Relaxed structures from a DFT study of C at the (11-22)[1-100] symmetric tilt grain boundary in hcp Ru

They can include metastable forms and reference structures, such as a clean host or a free molecule. Learned potentials proposed many of the starting structures, and made any amorphous part.

A periodic cell (CRu176), relaxed in r2SCAN with the first 24 atoms held:
177
Lattice="9.3673 5.0477 0 0 10.0955 0 0 0 25.3809" pbc="T T T"
Ru 0.763 2.331 0
Ru 1.579 4.855 0
Ru 6.263 4.855 0
Ru 0.763 7.378 0
Ru 5.446 7.378 0
Ru 1.579 9.902 0
Ru 6.263 9.902 0
Ru 5.446 12.426 0
Ru 3.11 3.063 1.249
Ru 3.916 5.587 1.249
Ru 8.599 5.587 1.249
Ru 3.11 8.111 1.249
Ru 7.793 8.111 1.249
Ru 3.916 10.635 1.249
Ru 8.599 10.635 1.249
Ru 7.793 13.159 1.249
Ru 3.11 3.063 24.132
Ru 3.916 5.587 24.132
Ru 8.599 5.587 24.132
Ru 3.11 8.111 24.132
Ru 7.793 8.111 24.132
Ru 3.916 10.635 24.132
Ru 8.599 10.635 24.132
Ru 7.793 13.159 24.132
Ru 1.577 1.244 2.317
Ru 0.76 3.764 2.319
Ru 5.445 3.766 2.319
Ru 1.577 6.29 2.314
Ru 6.262 6.29 2.316
Ru 0.76 8.813 2.32
Ru 5.444 8.812 2.319
Ru 6.261 11.337 2.316
Ru 3.115 4.487 3.497
Ru 7.797 4.485 3.497
Ru 3.903 7.007 3.495
Ru 8.588 7.007 3.497
Ru 3.115 9.532 3.494
Ru 7.8 9.533 3.498
Ru 3.905 12.055 3.496
Ru 8.588 12.056 3.498
Ru 1.557 2.678 4.613
Ru 0.779 5.203 4.615
Ru 5.461 5.201 4.614
Ru 1.558 7.724 4.611
Ru 6.24 7.725 4.611
Ru 0.776 10.247 4.615
Ru 5.461 10.248 4.612
Ru 6.243 12.77 4.614
Ru 3.9 3.411 5.766
Ru 3.115 5.931 5.773
Ru 7.798 5.936 5.771
Ru 3.9 8.45 5.761
Ru 8.587 8.462 5.769
Ru 3.114 10.986 5.761
Ru 7.801 10.983 5.772
Ru 8.584 13.504 5.765
Ru 0.77 1.599 6.896
Ru 1.555 4.119 6.893
Ru 6.24 4.12 6.89
Ru 0.777 6.642 6.895
Ru 5.452 6.639 6.894
Ru 1.555 9.166 6.892
Ru 6.245 9.162 6.885
Ru 5.459 11.691 6.893
Ru 3.112 2.333 8.019
Ru 7.794 7.382 8.04
Ru 3.88 9.873 8.005
Ru 8.593 9.895 8.049
Ru 7.804 12.43 8.047
Ru 3.891 4.836 8.066
Ru 8.573 4.854 8.053
Ru 3.112 7.37 8.051
Ru 0.758 3.045 9.182
Ru 5.479 3.054 9.156
Ru 1.555 5.563 9.185
Ru 6.231 5.569 9.168
Ru 0.774 8.084 9.172
Ru 5.445 8.085 9.174
Ru 1.554 10.608 9.157
Ru 6.287 10.614 9.162
Ru 4.021 11.211 10.179
Ru 8.533 6.269 10.292
Ru 3.101 8.777 10.344
Ru 3.088 3.801 10.374
Ru 3.911 6.274 10.374
Ru 7.787 8.825 10.356
Ru 8.592 11.348 10.364
Ru 7.772 13.865 10.359
Ru 0.741 4.524 11.448
Ru 5.474 4.492 11.45
Ru 1.568 7.012 11.448
Ru 6.241 7.014 11.433
Ru 0.726 9.502 11.419
Ru 5.486 9.517 11.445
Ru 6.269 12.059 11.433
Ru 1.269 1.899 11.497
C 3.148 2.077 11.53
Ru 3.131 5.282 12.732
Ru 7.798 5.253 12.695
Ru 3.917 7.794 12.696
Ru 8.564 7.8 12.734
Ru 3.101 10.328 12.674
Ru 7.781 10.301 12.704
Ru 8.601 12.812 12.711
Ru 4.037 2.792 12.991
Ru 0.784 4.546 13.949
Ru 1.585 7.06 13.949
Ru 6.273 7.088 13.948
Ru 0.784 9.582 13.936
Ru 5.449 9.59 13.945
Ru 1.596 2.033 14.002
Ru 5.528 4.601 13.982
Ru 6.297 12.112 13.969
Ru 8.615 6.348 15.029
Ru 3.933 6.359 15.04
Ru 3.115 8.878 15.022
Ru 7.801 8.875 15.042
Ru 8.627 11.397 15.036
Ru 7.816 13.926 15.037
Ru 3.107 3.849 15.098
Ru 3.926 11.393 15.078
Ru 0.781 3.113 16.215
Ru 5.479 3.123 16.218
Ru 1.569 5.643 16.221
Ru 6.272 5.641 16.226
Ru 0.792 8.159 16.206
Ru 5.47 8.159 16.209
Ru 1.577 10.674 16.209
Ru 6.264 10.678 16.214
Ru 3.134 2.385 17.347
Ru 3.917 4.908 17.344
Ru 8.599 4.907 17.333
Ru 3.133 7.429 17.33
Ru 7.82 7.433 17.331
Ru 3.911 9.947 17.343
Ru 8.596 9.96 17.337
Ru 7.819 12.481 17.33
Ru 0.788 1.642 18.488
Ru 1.57 4.168 18.493
Ru 6.256 4.166 18.493
Ru 0.788 6.692 18.49
Ru 5.471 6.694 18.493
Ru 1.572 9.213 18.491
Ru 6.255 9.213 18.491
Ru 5.472 11.734 18.489
Ru 3.914 3.448 19.613
Ru 3.129 5.976 19.615
Ru 7.814 5.974 19.61
Ru 3.912 8.496 19.612
Ru 8.597 8.497 19.611
Ru 3.129 11.018 19.612
Ru 7.813 11.021 19.61
Ru 8.596 13.544 19.61
Ru 1.567 2.707 20.77
Ru 0.786 5.232 20.769
Ru 5.471 5.232 20.77
Ru 1.566 7.755 20.771
Ru 6.251 7.755 20.771
Ru 0.786 10.278 20.768
Ru 5.47 10.278 20.768
Ru 6.25 12.801 20.769
Ru 3.123 4.507 21.882
Ru 7.807 4.507 21.881
Ru 3.912 7.03 21.886
Ru 8.596 7.03 21.884
Ru 3.123 9.553 21.884
Ru 7.806 9.555 21.882
Ru 3.912 12.076 21.884
Ru 8.595 12.078 21.884
Ru 1.582 1.256 23.062
Ru 0.765 3.779 23.061
Ru 5.448 3.78 23.061
Ru 1.582 6.304 23.062
Ru 6.265 6.304 23.063
Ru 0.764 8.827 23.062
Ru 5.448 8.826 23.062
Ru 6.265 11.352 23.063

A periodic cell (CRu176), relaxed in r2SCAN with the first 24 atoms held:
177
Lattice="9.3673 5.0477 0 0 10.0955 0 0 0 25.3809" pbc="T T T"
Ru 0.763 2.331 0
Ru 1.579 4.855 0
Ru 6.263 4.855 0
Ru 0.763 7.378 0
Ru 5.446 7.378 0
Ru 1.579 9.902 0
Ru 6.263 9.902 0
Ru 5.446 12.426 0
Ru 3.11 3.063 1.249
Ru 3.916 5.587 1.249
Ru 8.599 5.587 1.249
Ru 3.11 8.111 1.249
Ru 7.793 8.111 1.249
Ru 3.916 10.635 1.249
Ru 8.599 10.635 1.249
Ru 7.793 13.159 1.249
Ru 3.11 3.063 24.132
Ru 3.916 5.587 24.132
Ru 8.599 5.587 24.132
Ru 3.11 8.111 24.132
Ru 7.793 8.111 24.132
Ru 3.916 10.635 24.132
Ru 8.599 10.635 24.132
Ru 7.793 13.159 24.132
Ru 1.581 1.248 2.313
Ru 0.763 3.773 2.316
Ru 5.448 3.775 2.32
Ru 1.58 6.298 2.316
Ru 6.264 6.298 2.318
Ru 0.763 8.82 2.318
Ru 5.447 8.822 2.319
Ru 6.263 11.347 2.317
Ru 3.121 4.502 3.498
Ru 7.803 4.496 3.5
Ru 3.91 7.022 3.497
Ru 8.592 7.021 3.495
Ru 3.121 9.545 3.501
Ru 7.802 9.549 3.496
Ru 3.91 12.07 3.495
Ru 8.593 12.069 3.496
Ru 1.566 2.696 4.605
Ru 0.785 5.22 4.611
Ru 5.467 5.22 4.614
Ru 1.562 7.734 4.608
Ru 6.246 7.744 4.611
Ru 0.786 10.27 4.605
Ru 5.468 10.269 4.617
Ru 6.247 12.79 4.613
Ru 3.913 3.435 5.768
Ru 3.125 5.958 5.767
Ru 7.809 5.966 5.771
Ru 3.91 8.48 5.771
Ru 8.592 8.498 5.757
Ru 3.128 11.01 5.77
Ru 7.81 11.009 5.776
Ru 8.594 13.53 5.775
Ru 0.769 1.629 6.857
Ru 1.571 4.142 6.882
Ru 6.253 4.145 6.899
Ru 0.784 6.676 6.897
Ru 5.467 6.671 6.894
Ru 1.56 9.181 6.881
Ru 6.251 9.194 6.887
Ru 5.473 11.723 6.893
Ru 3.16 2.381 8.045
Ru 3.905 4.894 8.044
Ru 7.796 7.415 8.02
Ru 8.586 4.871 8.051
Ru 3.132 7.409 8.064
Ru 3.933 9.928 8.059
Ru 8.584 9.936 8.057
Ru 7.814 12.456 8.065
Ru 1.645 10.666 9.005
Ru 0.78 3.1 9.152
Ru 5.476 3.088 9.191
Ru 1.569 5.582 9.156
Ru 6.259 5.589 9.166
Ru 0.794 8.094 9.171
Ru 5.469 8.124 9.177
Ru 6.25 10.651 9.177
Ru 8.432 6.436 10.286
Ru 3.122 3.793 10.362
Ru 3.937 6.309 10.361
Ru 3.142 8.817 10.351
Ru 7.767 8.892 10.38
Ru 3.935 11.376 10.357
Ru 8.61 11.381 10.354
Ru 7.816 13.884 10.396
C 0.723 0.596 10.65
Ru 0.74 4.494 11.437
Ru 5.468 4.505 11.447
Ru 1.622 6.91 11.416
Ru 5.445 9.559 11.447
Ru 6.273 12.077 11.443
Ru 1.62 2.078 11.509
Ru 6.232 7.031 11.467
Ru 0.945 9.239 11.746
Ru 3.947 2.695 12.697
Ru 3.116 5.211 12.715
Ru 7.779 5.214 12.72
Ru 3.913 7.748 12.709
Ru 8.582 7.749 12.726
Ru 3.144 10.27 12.738
Ru 7.773 10.269 12.699
Ru 8.569 12.748 12.755
Ru 1.568 1.978 13.985
Ru 0.769 4.494 13.95
Ru 5.457 4.493 13.955
Ru 1.572 7.009 13.956
Ru 6.254 7.025 13.957
Ru 5.439 9.544 13.957
Ru 6.255 12.065 13.961
Ru 0.727 9.548 14.097
Ru 3.104 3.787 15.034
Ru 3.919 6.305 15.028
Ru 3.102 8.822 15.043
Ru 7.785 8.837 15.032
Ru 3.912 11.356 15.045
Ru 8.604 11.352 15.04
Ru 8.584 6.333 15.052
Ru 7.771 13.886 15.052
Ru 0.771 3.07 16.221
Ru 5.451 3.062 16.216
Ru 1.562 5.584 16.213
Ru 6.241 5.592 16.218
Ru 0.779 8.101 16.231
Ru 5.455 8.113 16.213
Ru 1.572 10.645 16.248
Ru 6.246 10.634 16.214
Ru 3.122 2.356 17.34
Ru 3.9 4.872 17.331
Ru 8.582 4.872 17.341
Ru 3.118 7.392 17.331
Ru 7.8 7.395 17.334
Ru 3.902 9.921 17.335
Ru 8.581 9.918 17.337
Ru 7.8 12.439 17.335
Ru 0.773 1.612 18.499
Ru 1.56 4.133 18.494
Ru 6.243 4.133 18.49
Ru 0.776 6.653 18.496
Ru 5.459 6.658 18.491
Ru 1.56 9.182 18.5
Ru 6.243 9.182 18.493
Ru 5.46 11.707 18.491
Ru 3.904 3.424 19.613
Ru 3.119 5.947 19.611
Ru 7.801 5.948 19.613
Ru 3.903 8.47 19.611
Ru 8.586 8.475 19.614
Ru 3.119 10.996 19.612
Ru 7.801 10.995 19.613
Ru 8.587 13.517 19.611
Ru 1.56 2.687 20.773
Ru 0.779 5.211 20.772
Ru 5.462 5.212 20.769
Ru 1.561 7.734 20.771
Ru 6.243 7.736 20.77
Ru 0.778 10.259 20.771
Ru 5.461 10.259 20.769
Ru 6.243 12.783 20.77
Ru 3.117 4.495 21.884
Ru 7.801 4.493 21.883
Ru 3.907 7.017 21.884
Ru 8.59 7.017 21.884
Ru 3.118 9.541 21.883
Ru 7.8 9.542 21.885
Ru 3.906 12.064 21.883
Ru 8.59 12.064 21.885
Ru 1.579 1.248 23.063
Ru 0.761 3.77 23.063
Ru 5.445 3.771 23.062
Ru 1.579 6.296 23.065
Ru 6.263 6.296 23.063
Ru 0.761 8.818 23.062
Ru 5.444 8.818 23.062
Ru 6.263 11.344 23.064

A periodic cell (CRu176), relaxed in r2SCAN with the first 24 atoms held:
177
Lattice="9.3673 5.0477 0 0 10.0955 0 0 0 25.3809" pbc="T T T"
Ru 0.763 2.331 0
Ru 1.579 4.855 0
Ru 6.263 4.855 0
Ru 0.763 7.378 0
Ru 5.446 7.378 0
Ru 1.579 9.902 0
Ru 6.263 9.902 0
Ru 5.446 12.426 0
Ru 3.11 3.063 1.249
Ru 3.916 5.587 1.249
Ru 8.599 5.587 1.249
Ru 3.11 8.111 1.249
Ru 7.793 8.111 1.249
Ru 3.916 10.635 1.249
Ru 8.599 10.635 1.249
Ru 7.793 13.159 1.249
Ru 3.11 3.063 24.132
Ru 3.916 5.587 24.132
Ru 8.599 5.587 24.132
Ru 3.11 8.111 24.132
Ru 7.793 8.111 24.132
Ru 3.916 10.635 24.132
Ru 8.599 10.635 24.132
Ru 7.793 13.159 24.132
Ru 1.58 1.248 2.319
Ru 0.763 3.771 2.32
Ru 5.448 3.773 2.317
Ru 1.579 6.298 2.317
Ru 6.265 6.297 2.318
Ru 0.763 8.819 2.32
Ru 5.447 8.819 2.321
Ru 6.264 11.343 2.318
Ru 3.118 4.499 3.497
Ru 7.805 4.495 3.501
Ru 3.91 7.019 3.496
Ru 8.593 7.018 3.497
Ru 3.119 9.539 3.498
Ru 7.803 9.542 3.499
Ru 3.909 12.067 3.495
Ru 8.591 12.064 3.498
Ru 1.563 2.689 4.614
Ru 0.784 5.218 4.613
Ru 5.468 5.223 4.611
Ru 1.563 7.737 4.614
Ru 6.246 7.737 4.616
Ru 0.783 10.261 4.617
Ru 5.468 10.261 4.617
Ru 6.246 12.787 4.613
Ru 3.915 3.427 5.759
Ru 3.124 5.947 5.767
Ru 7.807 5.953 5.766
Ru 3.907 8.481 5.77
Ru 8.591 8.477 5.77
Ru 3.125 10.999 5.768
Ru 7.806 11 5.775
Ru 8.591 13.522 5.773
Ru 0.78 1.615 6.894
Ru 1.557 4.145 6.889
Ru 6.253 4.135 6.884
Ru 0.781 6.665 6.891
Ru 5.469 6.665 6.899
Ru 1.567 9.182 6.9
Ru 6.253 9.189 6.902
Ru 5.471 11.713 6.895
Ru 3.11 2.371 7.997
Ru 3.906 4.879 8.049
Ru 3.137 7.4 8.047
Ru 3.912 9.932 8.031
Ru 8.591 9.923 8.049
Ru 8.591 4.869 8.052
Ru 7.819 7.398 8.057
Ru 7.801 12.436 8.054
Ru 0.791 3.067 9.17
Ru 5.499 3.098 9.155
Ru 1.566 5.59 9.173
Ru 6.257 5.582 9.168
Ru 0.764 8.12 9.182
Ru 5.468 8.106 9.163
Ru 1.562 10.649 9.16
Ru 6.251 10.63 9.219
Ru 3.913 11.572 10.237
Ru 3.052 8.692 10.311
Ru 7.838 8.819 10.315
Ru 3.087 3.847 10.375
Ru 3.941 6.285 10.357
Ru 8.625 6.307 10.352
Ru 8.606 11.36 10.359
Ru 7.801 13.877 10.37
C 4.021 10.016 11.277
Ru 1.561 1.975 11.442
Ru 0.776 4.494 11.435
Ru 5.455 4.485 11.448
Ru 6.3 6.943 11.416
Ru 0.747 9.554 11.44
Ru 6.288 12.098 11.435
Ru 1.56 7.002 11.464
Ru 5.738 9.352 11.609
Ru 3.911 2.719 12.718
Ru 3.103 5.228 12.704
Ru 7.806 5.223 12.707
Ru 3.93 7.712 12.729
Ru 8.607 7.757 12.702
Ru 7.84 10.311 12.725
Ru 8.615 12.808 12.7
Ru 3.043 10.272 12.89
Ru 5.451 4.5 13.95
Ru 6.253 12.084 13.949
Ru 1.547 2.007 13.962
Ru 0.763 4.519 13.953
Ru 1.577 7.028 13.96
Ru 6.265 7.021 13.951
Ru 0.751 9.552 13.962
Ru 5.445 9.556 14.028
Ru 3.103 3.801 15.031
Ru 3.923 6.32 15.033
Ru 8.602 6.321 15.033
Ru 7.794 8.837 15.033
Ru 8.6 11.367 15.04
Ru 7.777 13.89 15.032
Ru 3.11 8.836 15.054
Ru 3.916 11.38 15.062
Ru 0.77 3.08 16.213
Ru 5.46 3.084 16.216
Ru 1.564 5.599 16.213
Ru 6.247 5.6 16.208
Ru 0.771 8.122 16.215
Ru 5.462 8.116 16.215
Ru 1.56 10.656 16.217
Ru 6.253 10.654 16.224
Ru 3.119 2.355 17.334
Ru 3.902 4.874 17.333
Ru 8.584 4.88 17.329
Ru 3.122 7.397 17.339
Ru 7.805 7.404 17.331
Ru 3.901 9.929 17.34
Ru 8.586 9.931 17.331
Ru 7.805 12.458 17.334
Ru 0.777 1.619 18.489
Ru 1.561 4.144 18.491
Ru 6.245 4.144 18.49
Ru 0.778 6.667 18.489
Ru 5.461 6.664 18.49
Ru 1.561 9.188 18.488
Ru 6.245 9.19 18.491
Ru 5.461 11.716 18.492
Ru 3.904 3.433 19.612
Ru 3.12 5.954 19.61
Ru 7.805 5.954 19.608
Ru 3.905 8.476 19.611
Ru 8.588 8.478 19.609
Ru 3.12 11.002 19.61
Ru 7.804 11.003 19.609
Ru 8.589 13.525 19.61
Ru 1.561 2.693 20.769
Ru 0.779 5.216 20.768
Ru 5.464 5.216 20.77
Ru 1.561 7.739 20.768
Ru 6.245 7.74 20.768
Ru 0.78 10.264 20.767
Ru 5.464 10.264 20.768
Ru 6.245 12.788 20.77
Ru 3.118 4.497 21.883
Ru 7.802 4.498 21.882
Ru 3.908 7.02 21.884
Ru 8.592 7.021 21.883
Ru 3.118 9.544 21.882
Ru 7.802 9.545 21.882
Ru 3.907 12.068 21.883
Ru 8.591 12.068 21.883
Ru 1.58 1.251 23.062
Ru 0.762 3.773 23.061
Ru 5.446 3.773 23.061
Ru 1.579 6.298 23.063
Ru 6.263 6.299 23.064
Ru 0.762 8.821 23.061
Ru 5.445 8.82 23.061
Ru 6.263 11.346 23.061

A periodic cell (CRu175), relaxed in r2SCAN with the first 24 atoms held:
176
Lattice="9.3673 5.0477 0 0 10.0955 0 0 0 25.3809" pbc="T T T"
Ru 0.763 2.331 0
Ru 1.579 4.855 0
Ru 6.263 4.855 0
Ru 0.763 7.378 0
Ru 5.446 7.378 0
Ru 1.579 9.902 0
Ru 6.263 9.902 0
Ru 5.446 12.426 0
Ru 3.11 3.063 1.249
Ru 3.916 5.587 1.249
Ru 8.599 5.587 1.249
Ru 3.11 8.111 1.249
Ru 7.793 8.111 1.249
Ru 3.916 10.635 1.249
Ru 8.599 10.635 1.249
Ru 7.793 13.159 1.249
Ru 3.11 3.063 24.132
Ru 3.916 5.587 24.132
Ru 8.599 5.587 24.132
Ru 3.11 8.111 24.132
Ru 7.793 8.111 24.132
Ru 3.916 10.635 24.132
Ru 8.599 10.635 24.132
Ru 7.793 13.159 24.132
Ru 1.58 1.251 2.321
Ru 0.764 3.772 2.325
Ru 5.447 3.772 2.325
Ru 1.58 6.298 2.323
Ru 6.263 6.297 2.324
Ru 0.764 8.82 2.323
Ru 5.446 8.818 2.324
Ru 6.264 11.344 2.32
Ru 3.12 4.498 3.505
Ru 7.803 4.497 3.504
Ru 3.91 7.022 3.502
Ru 8.591 7.02 3.503
Ru 3.123 9.547 3.507
Ru 7.804 9.544 3.505
Ru 3.91 12.064 3.507
Ru 8.595 12.067 3.504
Ru 1.564 2.691 4.622
Ru 0.786 5.216 4.622
Ru 5.468 5.208 4.63
Ru 1.564 7.742 4.621
Ru 6.245 7.74 4.614
Ru 0.784 10.264 4.618
Ru 5.469 10.269 4.618
Ru 6.248 12.786 4.623
Ru 3.906 3.429 5.786
Ru 3.127 5.958 5.785
Ru 7.811 5.955 5.783
Ru 3.91 8.485 5.802
Ru 8.597 8.478 5.782
Ru 3.12 11.004 5.778
Ru 7.81 11.006 5.78
Ru 8.596 13.525 5.78
Ru 0.789 1.617 6.899
Ru 1.575 4.137 6.902
Ru 6.251 4.137 6.908
Ru 0.78 6.649 6.911
Ru 5.469 6.659 6.899
Ru 1.565 9.188 6.893
Ru 6.257 9.186 6.885
Ru 5.465 11.709 6.902
Ru 3.148 2.367 8.097
Ru 3.909 4.874 8.069
Ru 8.616 4.886 8.065
Ru 3.128 7.405 8.06
Ru 7.814 7.402 8.06
Ru 3.908 9.934 8.064
Ru 8.572 9.928 8.07
Ru 7.819 12.459 8.064
Ru 0.791 3.072 9.18
Ru 5.436 3.071 9.178
Ru 1.582 5.596 9.182
Ru 6.257 5.592 9.18
Ru 0.786 8.125 9.175
Ru 5.467 8.115 9.156
Ru 1.596 10.648 9.181
Ru 6.241 10.649 9.15
Ru 3.124 3.779 10.334
Ru 7.822 13.927 10.348
Ru 3.921 6.312 10.361
Ru 8.602 6.333 10.359
Ru 3.121 8.849 10.374
Ru 7.795 8.841 10.358
Ru 8.614 11.379 10.356
Ru 5.42 9.517 11.347
Ru 1.602 1.983 11.418
Ru 0.768 4.521 11.436
Ru 5.456 4.518 11.425
Ru 1.576 7.046 11.436
Ru 6.265 7.047 11.443
Ru 0.778 9.569 11.424
Ru 6.293 12.077 11.37
C 4.997 11.108 12.601
Ru 3.844 2.704 12.697
Ru 7.8 5.234 12.691
Ru 3.102 5.261 12.685
Ru 8.646 7.743 12.669
Ru 3.919 7.757 12.685
Ru 3.099 10.25 12.7
Ru 7.82 10.267 12.684
Ru 8.577 12.798 12.667
Ru 1.573 1.982 13.94
Ru 0.756 4.517 13.946
Ru 5.459 4.52 13.94
Ru 1.555 7.028 13.932
Ru 6.259 7.037 13.934
Ru 0.75 9.552 13.941
Ru 5.449 9.535 13.957
Ru 6.261 12.063 13.97
Ru 3.108 3.796 15
Ru 3.918 6.313 15.015
Ru 8.597 6.324 15.018
Ru 3.09 8.838 15.015
Ru 7.787 8.836 15.01
Ru 8.597 11.377 15.02
Ru 7.795 13.92 15.019
Ru 3.898 11.384 15.072
Ru 0.773 3.076 16.194
Ru 5.465 3.079 16.201
Ru 1.567 5.593 16.197
Ru 6.248 5.599 16.196
Ru 0.772 8.122 16.197
Ru 5.457 8.117 16.206
Ru 1.56 10.642 16.195
Ru 6.246 10.644 16.214
Ru 3.118 2.356 17.322
Ru 3.898 4.882 17.32
Ru 8.584 4.879 17.319
Ru 3.121 7.402 17.314
Ru 7.804 7.405 17.315
Ru 3.898 9.922 17.319
Ru 8.586 9.928 17.316
Ru 7.804 12.449 17.317
Ru 0.778 1.617 18.475
Ru 1.56 4.141 18.476
Ru 6.246 4.141 18.479
Ru 0.777 6.665 18.475
Ru 5.46 6.663 18.479
Ru 1.56 9.187 18.476
Ru 6.246 9.187 18.48
Ru 5.461 11.716 18.483
Ru 3.904 3.429 19.6
Ru 3.12 5.953 19.601
Ru 7.804 5.953 19.599
Ru 3.902 8.478 19.601
Ru 8.588 8.476 19.6
Ru 3.12 11 19.597
Ru 7.805 11.002 19.598
Ru 8.587 13.525 19.599
Ru 1.561 2.691 20.76
Ru 0.78 5.214 20.758
Ru 5.464 5.217 20.76
Ru 1.56 7.738 20.761
Ru 6.245 7.738 20.762
Ru 0.78 10.263 20.759
Ru 5.464 10.261 20.759
Ru 6.244 12.786 20.761
Ru 3.119 4.496 21.876
Ru 7.802 4.497 21.876
Ru 3.907 7.02 21.878
Ru 8.591 7.021 21.877
Ru 3.117 9.543 21.877
Ru 7.801 9.544 21.876
Ru 3.907 12.068 21.878
Ru 8.591 12.067 21.877
Ru 1.579 1.25 23.059
Ru 0.762 3.773 23.057
Ru 5.446 3.771 23.058
Ru 1.579 6.298 23.058
Ru 6.263 6.298 23.059
Ru 0.762 8.821 23.056
Ru 5.445 8.82 23.057
Ru 6.263 11.345 23.058

A periodic cell (CRu176), relaxed in r2SCAN with the first 24 atoms held:
177
Lattice="9.3673 5.0477 0 0 10.0955 0 0 0 25.3809" pbc="T T T"
Ru 0.763 2.331 0
Ru 1.579 4.855 0
Ru 6.263 4.855 0
Ru 0.763 7.378 0
Ru 5.446 7.378 0
Ru 1.579 9.902 0
Ru 6.263 9.902 0
Ru 5.446 12.426 0
Ru 3.11 3.063 1.249
Ru 3.916 5.587 1.249
Ru 8.599 5.587 1.249
Ru 3.11 8.111 1.249
Ru 7.793 8.111 1.249
Ru 3.916 10.635 1.249
Ru 8.599 10.635 1.249
Ru 7.793 13.159 1.249
Ru 3.11 3.063 24.132
Ru 3.916 5.587 24.132
Ru 8.599 5.587 24.132
Ru 3.11 8.111 24.132
Ru 7.793 8.111 24.132
Ru 3.916 10.635 24.132
Ru 8.599 10.635 24.132
Ru 7.793 13.159 24.132
Ru 1.578 1.252 2.317
Ru 0.761 3.775 2.318
Ru 5.448 3.779 2.318
Ru 1.579 6.299 2.316
Ru 6.262 6.3 2.319
Ru 0.762 8.819 2.321
Ru 5.446 8.821 2.323
Ru 6.264 11.347 2.317
Ru 3.118 4.499 3.498
Ru 7.8 4.498 3.5
Ru 3.905 7.015 3.495
Ru 8.588 7.023 3.497
Ru 3.118 9.548 3.492
Ru 7.801 9.547 3.502
Ru 3.91 12.07 3.492
Ru 8.591 12.067 3.496
Ru 1.556 2.712 4.602
Ru 0.784 5.223 4.619
Ru 5.463 5.22 4.615
Ru 1.562 7.742 4.621
Ru 6.245 7.741 4.616
Ru 0.78 10.273 4.614
Ru 5.467 10.27 4.613
Ru 6.246 12.793 4.609
Ru 3.103 11.015 5.737
Ru 3.907 3.431 5.768
Ru 3.122 5.963 5.78
Ru 7.802 5.961 5.773
Ru 3.894 8.466 5.762
Ru 8.591 8.483 5.77
Ru 7.811 11.01 5.774
Ru 8.589 13.53 5.779
Ru 0.764 1.628 6.869
Ru 1.556 4.148 6.901
Ru 6.246 4.159 6.889
Ru 0.779 6.668 6.907
Ru 5.463 6.671 6.91
Ru 1.553 9.184 6.895
Ru 6.264 9.191 6.906
Ru 5.494 11.743 6.884
Ru 3.984 9.955 7.876
Ru 3.125 2.387 8.045
Ru 8.577 4.862 8.043
Ru 3.905 4.882 8.069
Ru 3.128 7.383 8.072
Ru 7.802 7.404 8.064
Ru 8.579 9.927 8.066
Ru 7.808 12.454 8.064
Ru 1.418 10.74 9.125
Ru 0.763 3.103 9.191
Ru 5.489 3.09 9.176
Ru 1.566 5.597 9.178
Ru 6.253 5.595 9.196
Ru 0.773 8.096 9.217
Ru 5.462 8.1 9.199
Ru 6.254 10.64 9.185
C 3.141 10.102 9.552
Ru 3.08 3.81 10.385
Ru 3.946 6.231 10.376
Ru 8.602 6.316 10.394
Ru 7.781 8.838 10.375
Ru 8.599 11.361 10.365
Ru 4 11.536 10.436
Ru 7.8 13.89 10.376
Ru 3.111 8.566 10.585
Ru 0.756 4.477 11.443
Ru 1.567 1.97 11.467
Ru 5.471 4.485 11.467
Ru 1.494 6.942 11.526
Ru 6.272 7.017 11.461
Ru 0.753 9.541 11.469
Ru 5.473 9.518 11.474
Ru 6.29 12.059 11.452
Ru 3.928 2.692 12.737
Ru 3.112 5.211 12.726
Ru 7.795 5.223 12.711
Ru 8.6 7.744 12.708
Ru 7.795 10.277 12.711
Ru 8.607 12.8 12.724
Ru 3.964 7.724 12.802
Ru 3.106 10.258 12.756
Ru 1.58 1.971 13.963
Ru 0.769 4.493 13.959
Ru 5.456 4.494 13.961
Ru 1.583 7.016 13.983
Ru 6.265 7.018 13.963
Ru 0.777 9.542 13.961
Ru 5.465 9.549 13.97
Ru 6.268 12.069 13.961
Ru 3.103 3.792 15.05
Ru 8.616 6.308 15.039
Ru 3.118 8.831 15.047
Ru 7.794 8.83 15.036
Ru 3.927 11.36 15.04
Ru 8.61 11.354 15.039
Ru 7.795 13.879 15.04
Ru 3.923 6.298 15.06
Ru 0.779 3.067 16.215
Ru 5.465 3.064 16.216
Ru 1.569 5.584 16.219
Ru 6.258 5.586 16.217
Ru 0.779 8.114 16.221
Ru 5.466 8.113 16.221
Ru 1.569 10.639 16.218
Ru 6.256 10.637 16.218
Ru 3.126 2.342 17.333
Ru 3.908 4.864 17.339
Ru 8.592 4.872 17.334
Ru 3.126 7.394 17.338
Ru 7.81 7.394 17.331
Ru 3.908 9.916 17.337
Ru 8.59 9.918 17.334
Ru 7.809 12.443 17.331
Ru 0.782 1.61 18.491
Ru 1.566 4.132 18.493
Ru 6.249 4.133 18.492
Ru 0.782 6.658 18.492
Ru 5.466 6.658 18.491
Ru 1.566 9.181 18.492
Ru 6.251 9.181 18.492
Ru 5.466 11.706 18.491
Ru 3.909 3.423 19.611
Ru 3.123 5.946 19.612
Ru 7.808 5.947 19.61
Ru 3.908 8.471 19.612
Ru 8.592 8.471 19.611
Ru 3.125 10.996 19.611
Ru 7.808 10.995 19.61
Ru 8.592 13.519 19.61
Ru 1.564 2.686 20.77
Ru 0.782 5.21 20.769
Ru 5.466 5.211 20.769
Ru 1.564 7.735 20.771
Ru 6.248 7.734 20.769
Ru 0.783 10.258 20.769
Ru 5.466 10.258 20.769
Ru 6.248 12.781 20.77
Ru 3.121 4.493 21.883
Ru 7.804 4.493 21.882
Ru 3.909 7.015 21.884
Ru 8.594 7.017 21.884
Ru 3.12 9.54 21.883
Ru 7.803 9.541 21.882
Ru 3.909 12.064 21.885
Ru 8.593 12.065 21.884
Ru 1.581 1.248 23.064
Ru 0.763 3.771 23.062
Ru 5.446 3.77 23.062
Ru 1.581 6.295 23.063
Ru 6.264 6.296 23.063
Ru 0.762 8.818 23.062
Ru 5.446 8.818 23.061
Ru 6.265 11.343 23.063
